Relaxed structures from a DFT study of Ti(NMe2)4 adsorbed on 4H-SiC(0001), with one OH on each top Si atom

They can include metastable forms and reference structures, such as a clean host or a free molecule. Learned potentials proposed many of the starting structures, and made any amorphous part.

A slab (C56H48N4O12Si48Ti), relaxed in r2SCAN+rVV10 with the first 36 atoms held:
169
Lattice="10.6518 0 0 -5.3259 9.2248 0 0 0 35" pbc="T T F"
H 0 0 5
H 5.326 0 5
H 2.663 1.538 5
H 7.989 1.538 5
H 0 3.075 5
H 5.326 3.075 5
H -2.663 4.613 5
H 2.663 4.613 5
H 0 6.15 5
H 5.326 6.15 5
H -2.663 7.688 5
H 2.663 7.688 5
C 0 0 6.098
C 5.326 0 6.098
C 2.663 1.537 6.098
C 7.989 1.537 6.098
C 0 3.075 6.098
C 5.326 3.075 6.098
C -2.663 4.612 6.098
C 2.663 4.612 6.098
C 0 6.15 6.098
C 5.326 6.15 6.098
C -2.663 7.687 6.098
C 2.663 7.687 6.098
Si 3.551 0 6.729
Si 8.877 0 6.729
Si 0.888 1.537 6.729
Si 6.213 1.537 6.729
Si -1.775 3.075 6.729
Si 3.551 3.075 6.729
Si 0.888 4.612 6.729
Si 6.213 4.612 6.729
Si -1.775 6.15 6.729
Si 3.551 6.15 6.729
Si -4.438 7.687 6.729
Si 0.888 7.687 6.729
C 3.551 0.001 8.617
C 8.877 0.001 8.617
C 0.888 1.536 8.617
C 6.214 1.536 8.617
C -1.775 3.076 8.617
C 3.551 3.076 8.616
C 0.888 4.611 8.617
C 6.214 4.611 8.617
C -1.775 6.151 8.617
C 3.551 6.151 8.616
C -4.438 7.686 8.617
C 0.888 7.686 8.617
Si 2.663 1.539 9.245
Si 7.99 1.539 9.247
Si 0 3.073 9.247
Si 5.327 3.073 9.246
Si -2.663 4.614 9.246
Si 2.663 4.614 9.246
Si 0 6.148 9.246
Si 5.326 6.148 9.245
Si -2.662 7.689 9.246
Si 2.663 7.689 9.246
Si -5.326 9.224 9.247
Si 0 9.223 9.246
C 2.664 1.542 11.128
C 7.99 1.542 11.131
C 0 3.07 11.13
C 5.327 3.07 11.129
C -2.662 4.617 11.13
C 2.663 4.617 11.129
C 0.001 6.145 11.13
C 5.326 6.145 11.128
C -2.662 7.692 11.129
C 2.663 7.692 11.128
C 0 9.219 11.129
C 5.326 9.221 11.131
Si 1.776 0.008 11.762
Si 7.102 0.006 11.764
Si 4.439 1.531 11.762
Si 9.765 1.532 11.769
Si 1.776 3.081 11.764
Si 7.102 3.082 11.765
Si -0.886 4.605 11.765
Si 4.439 4.606 11.763
Si -3.551 6.157 11.762
Si 1.776 6.156 11.764
Si -0.887 7.68 11.765
Si 4.438 7.681 11.763
C 1.782 0.019 13.653
C 7.107 0.016 13.655
C 4.445 1.52 13.652
C 9.769 1.522 13.666
C 1.78 3.092 13.655
C 7.107 3.093 13.656
C -0.881 4.593 13.656
C 4.444 4.596 13.654
C -3.546 6.169 13.653
C 1.781 6.166 13.655
C -0.882 7.669 13.659
C 4.443 7.669 13.653
Si 2.677 1.559 14.261
Si 7.998 1.557 14.269
Si 0.013 3.057 14.275
Si 5.338 3.056 14.263
Si -2.65 4.635 14.261
Si 2.676 4.631 14.264
Si 0.012 6.127 14.269
Si 5.338 6.13 14.263
Si -2.652 7.709 14.262
Si 2.675 7.706 14.264
Si -5.313 9.204 14.261
Si 0.013 9.205 14.263
O 2.784 1.642 15.911
O 8.079 1.623 15.916
O 0.168 3.009 15.917
O 5.429 2.977 15.912
O -2.542 4.726 15.906
O 2.786 4.705 15.914
O 0.141 6.053 15.911
O 5.435 6.054 15.914
O -2.56 7.794 15.91
O 2.781 7.783 15.915
O -5.208 9.106 15.909
O 0.115 9.136 15.914
H 7.257 1.94 16.321
H 2.004 2.055 16.315
H 4.625 2.608 16.311
H 1.981 5.061 16.324
H 7.326 5.127 16.315
H 4.64 5.668 16.315
H -3.361 8.168 16.312
H 1.988 8.165 16.324
H 4.654 8.707 16.308
H -0.693 8.789 16.324
H -0.597 2.731 16.446
H -0.599 5.636 16.381
H 0.86 1.166 17.887
H 7.569 3.526 17.914
H -0.996 7.259 17.988
H 9.156 0.44 18.08
H 1.234 6.219 18.136
H 6.252 4.578 18.447
H 1.362 2.686 18.646
C 6.864 3.707 18.733
C 0.746 1.793 18.781
H 6.188 2.838 18.783
H -2.363 6.49 18.807
C -1.296 6.705 18.888
C 9.166 0.966 19.043
N -0.642 2.145 19
N -0.536 5.482 19.034
C 0.889 5.746 19.066
H 1.458 4.822 19.205
H 8.135 1.237 19.282
H 1.157 1.225 19.631
H -1.147 7.382 19.747
H 9.512 0.251 19.808
Ti -1.197 3.825 19.772
H 1.155 6.423 19.894
N 7.569 3.915 19.977
H 6.06 5 20.971
C 6.698 4.113 21.106
H 6.027 3.253 21.253
N -0.493 3.797 21.546
H -0.329 1.711 21.685
H -0.531 5.885 21.747
H 7.284 4.248 22.015
C -0.156 2.604 22.288
C -0.268 4.995 22.323
H 0.9 2.606 22.599
H 0.784 5.086 22.633
H -0.76 2.518 23.204
H -0.874 4.996 23.242

A slab (C56H48N4O12Si48Ti), relaxed in r2SCAN+rVV10 with the first 36 atoms held:
169
Lattice="10.6518 0 0 -5.3259 9.2248 0 0 0 35" pbc="T T F"
H 0 0 5
H 5.326 0 5
H 2.663 1.538 5
H 7.989 1.538 5
H 0 3.075 5
H 5.326 3.075 5
H -2.663 4.613 5
H 2.663 4.613 5
H 0 6.15 5
H 5.326 6.15 5
H -2.663 7.688 5
H 2.663 7.688 5
C 0 0 6.098
C 5.326 0 6.098
C 2.663 1.537 6.098
C 7.989 1.537 6.098
C 0 3.075 6.098
C 5.326 3.075 6.098
C -2.663 4.612 6.098
C 2.663 4.612 6.098
C 0 6.15 6.098
C 5.326 6.15 6.098
C -2.663 7.687 6.098
C 2.663 7.687 6.098
Si 3.551 0 6.729
Si 8.877 0 6.729
Si 0.888 1.537 6.729
Si 6.213 1.537 6.729
Si -1.775 3.075 6.729
Si 3.551 3.075 6.729
Si 0.888 4.612 6.729
Si 6.213 4.612 6.729
Si -1.775 6.15 6.729
Si 3.551 6.15 6.729
Si -4.438 7.687 6.729
Si 0.888 7.687 6.729
C 3.55 0.001 8.617
C 8.877 0.002 8.617
C 0.888 1.537 8.617
C 6.214 1.536 8.617
C -1.775 3.077 8.617
C 3.551 3.076 8.617
C 0.888 4.611 8.616
C 6.214 4.611 8.617
C -1.775 6.151 8.617
C 3.551 6.151 8.617
C -4.438 7.686 8.617
C 0.888 7.686 8.616
Si 2.663 1.539 9.246
Si 7.989 1.54 9.246
Si 0 3.074 9.246
Si 5.326 3.073 9.246
Si -2.663 4.615 9.247
Si 2.663 4.614 9.245
Si 0 6.148 9.246
Si 5.327 6.148 9.247
Si -2.663 7.688 9.248
Si 2.663 7.689 9.245
Si -5.325 9.223 9.245
Si 0 9.223 9.245
C 2.663 1.542 11.13
C 7.989 1.543 11.13
C 0 3.071 11.129
C 5.327 3.07 11.129
C -2.663 4.618 11.131
C 2.663 4.616 11.128
C 0 6.145 11.128
C 5.327 6.145 11.132
C -2.664 7.69 11.133
C 2.663 7.691 11.126
C -0.001 9.221 11.128
C 5.327 9.22 11.127
Si 1.775 0.006 11.764
Si 7.101 0.006 11.76
Si 4.439 1.531 11.765
Si 9.766 1.531 11.762
Si 1.774 3.081 11.764
Si 7.101 3.084 11.765
Si -0.887 4.607 11.766
Si 4.438 4.605 11.762
Si -3.55 6.154 11.773
Si 1.776 6.156 11.762
Si -0.887 7.681 11.763
Si 4.438 7.682 11.761
C 7.106 0.016 13.65
C 1.781 0.017 13.656
C 4.444 1.521 13.659
C 9.772 1.52 13.653
C 1.779 3.09 13.657
C 7.106 3.095 13.657
C -0.882 4.597 13.656
C 4.443 4.593 13.651
C -3.546 6.164 13.673
C 1.781 6.166 13.652
C -0.88 7.671 13.653
C 4.442 7.672 13.65
Si 2.674 1.557 14.266
Si 8.002 1.556 14.252
Si 0.009 3.056 14.269
Si 5.339 3.056 14.264
Si -2.648 4.629 14.284
Si 2.675 4.631 14.258
Si 0.012 6.131 14.265
Si 5.331 6.13 14.265
Si -2.647 7.709 14.263
Si 2.675 7.706 14.26
Si -5.314 9.204 14.263
Si 0.014 9.205 14.263
O 2.769 1.637 15.917
O 8.107 1.626 15.894
O 0.123 2.975 15.918
O 5.446 2.981 15.916
O -2.453 4.662 15.919
O 2.779 4.708 15.909
O 0.136 6.075 15.91
O 5.374 6.058 15.91
O -2.521 7.807 15.908
O 2.766 7.783 15.912
O -5.215 9.112 15.913
O 0.116 9.129 15.915
H 1.967 2.012 16.315
H 7.316 1.993 16.316
H 4.646 2.616 16.326
H 1.983 5.092 16.313
H 4.56 5.681 16.283
H 1.956 8.148 16.306
H -3.321 8.16 16.327
H -0.682 8.747 16.313
H 4.641 8.723 16.309
H -0.701 2.705 16.357
H -0.64 5.715 16.371
H 7.454 4.821 16.521
H 6.365 6.761 17.905
H 0.909 4.092 18.02
H 8.148 0.562 18.103
H 1.408 5.781 18.2
H -0.043 1.188 18.268
H 5.186 4.551 18.346
H -2.583 6.894 18.359
H 6.956 1.766 18.596
C 0.951 4.926 18.722
C -3.551 6.505 18.676
C 7.91 1.309 18.871
N 7.172 5.069 18.871
N 8.954 2.306 18.977
C -0.398 1.692 19.179
C 5.874 4.513 19.203
N -0.371 5.278 19.194
H -0.023 7.354 19.357
H 0.351 2.438 19.46
H 5.963 3.468 19.51
Ti -1.902 4.14 19.476
H 1.629 4.66 19.549
H -3.855 7.024 19.602
H 7.771 0.778 19.825
H -0.431 0.939 19.981
H 5.404 5.061 20.035
C -0.325 6.496 19.979
H -1.303 6.732 20.406
H 0.391 6.42 20.811
N -2.237 4.021 21.371
H -3.229 5.873 21.458
H 9.293 2.139 21.672
C -2.878 5.078 22.119
C 8.818 2.94 22.239
H 6.902 4.702 22.676
H 7.955 2.509 22.771
H -2.197 5.531 22.857
H -1.121 3.277 23.007

A slab (C56H48N4O12Si48Ti), relaxed in r2SCAN+rVV10 with the first 36 atoms held:
169
Lattice="10.6518 0 0 -5.3259 9.2248 0 0 0 35" pbc="T T F"
H 0 0 5
H 5.326 0 5
H 2.663 1.538 5
H 7.989 1.538 5
H 0 3.075 5
H 5.326 3.075 5
H -2.663 4.613 5
H 2.663 4.613 5
H 0 6.15 5
H 5.326 6.15 5
H -2.663 7.688 5
H 2.663 7.688 5
C 0 0 6.098
C 5.326 0 6.098
C 2.663 1.537 6.098
C 7.989 1.537 6.098
C 0 3.075 6.098
C 5.326 3.075 6.098
C -2.663 4.612 6.098
C 2.663 4.612 6.098
C 0 6.15 6.098
C 5.326 6.15 6.098
C -2.663 7.687 6.098
C 2.663 7.687 6.098
Si 3.551 0 6.729
Si 8.877 0 6.729
Si 0.888 1.537 6.729
Si 6.213 1.537 6.729
Si -1.775 3.075 6.729
Si 3.551 3.075 6.729
Si 0.888 4.612 6.729
Si 6.213 4.612 6.729
Si -1.775 6.15 6.729
Si 3.551 6.15 6.729
Si -4.438 7.687 6.729
Si 0.888 7.687 6.729
C 3.551 0.001 8.617
C 8.877 0.001 8.617
C 0.888 1.537 8.617
C 6.214 1.536 8.617
C -1.775 3.076 8.617
C 3.551 3.076 8.617
C 0.887 4.611 8.617
C 6.214 4.611 8.617
C -1.775 6.151 8.617
C 3.551 6.151 8.616
C -4.438 7.686 8.617
C 0.887 7.686 8.617
Si 2.663 1.539 9.246
Si 7.989 1.539 9.246
Si 0 3.074 9.247
Si 5.327 3.073 9.245
Si -2.663 4.614 9.247
Si 2.663 4.614 9.245
Si 0 6.148 9.247
Si 5.327 6.148 9.246
Si -2.663 7.689 9.247
Si 2.663 7.689 9.245
Si -5.325 9.224 9.246
Si 0 9.223 9.246
C 2.663 1.541 11.129
C 7.989 1.542 11.13
C -0.001 3.071 11.131
C 5.327 3.07 11.127
C -2.662 4.617 11.131
C 2.663 4.616 11.127
C 0 6.145 11.131
C 5.327 6.146 11.129
C -2.663 7.691 11.131
C 2.663 7.691 11.127
C -0.001 9.22 11.129
C 5.327 9.222 11.129
Si 1.776 0.006 11.765
Si 7.101 0.005 11.762
Si 4.438 1.531 11.762
Si 9.764 1.532 11.765
Si 1.776 3.081 11.762
Si 7.102 3.082 11.765
Si -0.888 4.607 11.77
Si 4.438 4.605 11.759
Si -3.55 6.155 11.767
Si 1.776 6.156 11.763
Si -0.887 7.68 11.767
Si 4.438 7.682 11.76
C 4.444 4.594 13.648
C 4.443 7.673 13.649
C 1.781 0.016 13.659
C 7.106 0.015 13.653
C 4.443 1.522 13.652
C 9.77 1.522 13.657
C 1.781 3.091 13.653
C 7.107 3.093 13.657
C -0.884 4.597 13.665
C -3.545 6.167 13.661
C 1.782 6.165 13.653
C -0.882 7.67 13.66
Si 2.676 1.557 14.264
Si 8 1.555 14.26
Si 0.014 3.057 14.266
Si 5.339 3.056 14.262
Si -2.654 4.632 14.28
Si 2.677 4.63 14.257
Si 0.014 6.131 14.274
Si 5.334 6.132 14.253
Si -2.65 7.706 14.269
Si 2.675 7.705 14.261
Si -5.315 9.206 14.265
Si 0.011 9.208 14.261
O 2.777 1.633 15.914
O 8.092 1.621 15.909
O 0.137 2.977 15.914
O 5.439 2.976 15.911
O -2.54 4.693 15.924
O 2.787 4.699 15.907
O 0.175 6.08 15.913
O 5.405 6.061 15.899
O -2.54 7.781 15.919
O 2.788 7.784 15.911
O -5.221 9.128 15.916
O 0.106 9.15 15.911
H 1.98 2.012 16.317
H 7.286 1.983 16.312
H -0.658 2.618 16.338
H 4.639 2.609 16.318
H 1.977 5.044 16.317
H 4.588 5.709 16.289
H -3.341 8.135 16.338
H 1.987 8.142 16.325
H -0.702 8.8 16.319
H 4.625 8.764 16.316
H 7.358 5.08 16.396
H -0.586 5.808 16.451
H 8.615 3.33 17.928
H 5.945 7.134 17.938
H 0.261 7.702 18.017
H 5.237 4.667 18.067
H 1.463 5.682 18.141
H -0.927 2.083 18.535
H 7.974 1.893 18.739
C 8.793 2.629 18.756
H 0.729 4.225 18.848
C 6.426 6.965 18.909
C -0.291 7.402 18.918
H -1.26 7.908 18.895
C 5.76 4.659 19.032
C 0.841 5.304 18.965
N -0.449 5.964 18.976
H -3.382 7.657 18.989
N 6.866 5.594 19.062
H 6.114 3.64 19.204
H 5.701 7.241 19.692
H 5.015 4.895 19.809
Ti -2.042 5.198 19.777
H 0.267 7.789 19.787
H 1.412 5.492 19.89
N -1.79 3.335 20.015
H -0.627 1.925 21.063
H 8.276 1.729 21.248
C 9.077 2.477 21.15
N -2.091 5.931 21.538
H 6.475 5.92 21.733
H -0.002 6.075 21.68
H -1.545 3.069 22.065
C -3.289 6.195 22.303
C -0.896 6.28 22.273
H -0.885 7.345 22.548
H -3.369 7.259 22.574
H 7.355 5.623 23.243
H -0.819 5.705 23.208

A slab (C56H48N4O12Si48Ti), relaxed in r2SCAN+rVV10 with the first 36 atoms held:
169
Lattice="10.6518 0 0 -5.3259 9.2248 0 0 0 35" pbc="T T F"
H 0 0 5
H 5.326 0 5
H 2.663 1.538 5
H 7.989 1.538 5
H 0 3.075 5
H 5.326 3.075 5
H -2.663 4.613 5
H 2.663 4.613 5
H 0 6.15 5
H 5.326 6.15 5
H -2.663 7.688 5
H 2.663 7.688 5
C 0 0 6.098
C 5.326 0 6.098
C 2.663 1.537 6.098
C 7.989 1.537 6.098
C 0 3.075 6.098
C 5.326 3.075 6.098
C -2.663 4.612 6.098
C 2.663 4.612 6.098
C 0 6.15 6.098
C 5.326 6.15 6.098
C -2.663 7.687 6.098
C 2.663 7.687 6.098
Si 3.551 0 6.729
Si 8.877 0 6.729
Si 0.888 1.537 6.729
Si 6.213 1.537 6.729
Si -1.775 3.075 6.729
Si 3.551 3.075 6.729
Si 0.888 4.612 6.729
Si 6.213 4.612 6.729
Si -1.775 6.15 6.729
Si 3.551 6.15 6.729
Si -4.438 7.687 6.729
Si 0.888 7.687 6.729
C 3.551 0.001 8.617
C 8.877 0.001 8.616
C 0.888 1.536 8.617
C 6.214 1.536 8.617
C -1.775 3.076 8.617
C 3.551 3.076 8.617
C 0.887 4.612 8.617
C 6.213 4.611 8.617
C -1.775 6.151 8.617
C 3.551 6.151 8.616
C -4.438 7.686 8.617
C 0.888 7.686 8.617
Si 2.663 1.539 9.246
Si 7.989 1.539 9.246
Si 0 3.074 9.245
Si 5.326 3.073 9.246
Si -2.663 4.614 9.246
Si 2.663 4.614 9.245
Si 0 6.149 9.247
Si 5.326 6.149 9.246
Si -2.662 7.689 9.247
Si 2.663 7.689 9.246
Si -5.325 9.223 9.246
Si 0 9.223 9.247
C 2.663 1.542 11.13
C 7.989 1.541 11.129
C -0.001 3.071 11.128
C 5.326 3.07 11.129
C -2.663 4.617 11.128
C 2.664 4.617 11.127
C 0 6.147 11.131
C 5.326 6.146 11.128
C -2.661 7.692 11.131
C 2.663 7.693 11.128
C 0 9.22 11.131
C 5.326 9.22 11.129
Si 1.775 0.005 11.764
Si 7.1 0.007 11.766
Si 4.439 1.53 11.767
Si 9.764 1.531 11.763
Si 1.775 3.082 11.761
Si 7.102 3.081 11.762
Si -0.888 4.606 11.763
Si 4.439 4.606 11.762
Si -3.551 6.156 11.764
Si 1.777 6.156 11.761
Si -0.887 7.682 11.771
Si 4.438 7.681 11.763
C 1.783 6.166 13.65
C 1.78 0.015 13.655
C 7.104 0.017 13.657
C 4.443 1.521 13.661
C 9.77 1.521 13.655
C 1.779 3.093 13.652
C 7.108 3.09 13.652
C -0.882 4.596 13.655
C 4.445 4.596 13.653
C -3.546 6.167 13.654
C -0.881 7.672 13.668
C 4.443 7.671 13.655
Si 2.671 1.558 14.258
Si 8.002 1.556 14.264
Si 0.011 3.056 14.263
Si 5.341 3.058 14.262
Si -2.652 4.631 14.261
Si 2.676 4.631 14.26
Si 0.017 6.129 14.262
Si 5.338 6.131 14.264
Si -2.653 7.705 14.271
Si 2.672 7.707 14.261
Si -5.314 9.205 14.264
Si 0.011 9.208 14.283
O 2.752 1.64 15.907
O 8.117 1.638 15.913
O 0.108 2.979 15.915
O 5.456 2.999 15.911
O -2.554 4.705 15.909
O 2.78 4.699 15.91
O 0.15 6.038 15.908
O 5.436 6.054 15.915
O -2.569 7.773 15.917
O 2.778 7.773 15.907
O -5.219 9.127 15.915
O 0.158 9.168 15.925
H 1.955 2.032 16.297
H 7.308 1.978 16.327
H -0.688 2.589 16.313
H 4.663 2.638 16.336
H 1.987 5.082 16.32
H 7.301 5.078 16.316
H -0.628 5.642 16.331
H 4.645 5.66 16.315
H -3.369 8.138 16.326
H 4.639 8.739 16.317
H 1.966 8.065 16.354
H -0.615 8.911 16.452
H -1.55 6.545 17.911
H 3.891 1.944 18.034
H 2.964 6.506 17.967
H 2.128 0.334 18.1
H 3.017 9.071 18.132
H -1.119 4.866 18.327
H 5.501 1.544 18.649
C -1.599 5.785 18.7
H 1.639 5.661 18.795
C 4.431 1.458 18.857
H -2.666 5.553 18.85
C 2.348 6.488 18.876
N 4.03 0.072 18.984
C -2.741 9.172 19.021
N 1.645 7.739 19.064
H -3.039 8.128 19.138
C 2.545 8.873 19.105
H 7.339 0.557 19.401
H 3.023 6.274 19.721
H 4.211 2.035 19.769
Ti -0.132 7.96 19.765
H 3.352 8.716 19.838
H 2.147 0.515 19.858
N -0.981 6.266 19.914
H -0.63 4.382 20.794
C -1.109 5.347 21.017
H -2.164 5.138 21.247
N 0.179 8.535 21.56
H 3.667 0.311 21.712
H 2.064 7.639 21.749
H -0.64 5.763 21.909
C 4.549 0.088 22.316
C 1.36 8.232 22.335
H 4.981 1.043 22.653
H 1.874 9.148 22.666
H 1.108 7.661 23.242
H -1.111 8.775 23.215
